Relaxed crystal structures

Sc7TiP8 (Fm-3m), relaxed in r2SCAN:
{"group": "Fm-3m", "cell": {"a": 10.539}, "sites": [["Ti", "4a", 0, 0, 0], ["Sc", "4b", 0.5, 0.5, 0.5], ["Sc", "24d", 0, 0.25, 0.25], ["P", "24e", 0.2445, 0, 0], ["P", "8c", 0.25, 0.25, 0.25]]}

Sc7TiAs8 (Fm-3m), relaxed in r2SCAN:
{"group": "Fm-3m", "cell": {"a": 10.862}, "sites": [["Ti", "4a", 0, 0, 0], ["Sc", "4b", 0.5, 0.5, 0.5], ["Sc", "24d", 0, 0.25, 0.25], ["As", "24e", 0.2451, 0, 0], ["As", "8c", 0.25, 0.25, 0.25]]}

Sc3TiAs4 (R-3m), relaxed in r2SCAN:
{"group": "R-3m", "cell": {"a": 3.809, "c": 37.431}, "sites": [["Ti", "3a", 0, 0, 0], ["Sc", "3b", 0, 0, 0.5], ["Sc", "6c", 0, 0, 0.2518], ["As", "6c", 0, 0, 0.3719], ["As", "6c", 0, 0, 0.124]]}

Ti2Ga2N (P-3m1), relaxed in r2SCAN:
{"group": "P-3m1", "cell": {"a": 3.025, "c": 8.569}, "sites": [["N", "1a", 0, 0, 0], ["Ti", "2d", "1/3", "2/3", 0.134], ["Ga", "2d", "1/3", "2/3", 0.6188]]}

ScTi3S6 (P-1), relaxed in r2SCAN:
{"group": "P-1", "cell": {"a": 5.996, "b": 6.013, "c": 7.017, "alpha": 65.45, "beta": 65.17, "gamma": 60.19}, "sites": [["Sc", "1a", 0, 0, 0], ["Ti", "1h", 0.5, 0.5, 0.5], ["Ti", "2i", 0.1605, 0.1912, 0.4892], ["S", "2i", 0.0909, 0.4174, 0.742], ["S", "2i", 0.2401, 0.9074, 0.2702], ["S", "2i", 0.4183, 0.762, 0.732]]}

Sc3TiAs4 (P63/mmc), relaxed in r2SCAN:
{"group": "P6_3/mmc", "cell": {"a": 3.824, "c": 49.782}, "sites": [["As", "2a", 0, 0, 0], ["Sc", "4f", "1/3", "2/3", 0.0319], ["As", "4f", "1/3", "2/3", 0.9359], ["Sc", "4e", 0, 0, 0.0958], ["As", "4f", "1/3", "2/3", 0.1281], ["Sc", "4f", "1/3", "2/3", 0.8404], ["As", "4e", 0, 0, 0.1922], ["Ti", "4f", "1/3", "2/3", 0.2207], ["As", "2d", "1/3", "2/3", 0.75]]}

Sc3TiAs4 (Cmmm), relaxed in r2SCAN:
{"group": "Cmmm", "cell": {"a": 10.766, "b": 7.645, "c": 3.804}, "sites": [["Ti", "2a", 0, 0, 0], ["Sc", "2b", 0.5, 0, 0], ["Sc", "4f", 0.25, 0.25, 0.5], ["As", "4g", 0.2452, 0, 0], ["As", "4j", 0, 0.2408, 0.5]]}
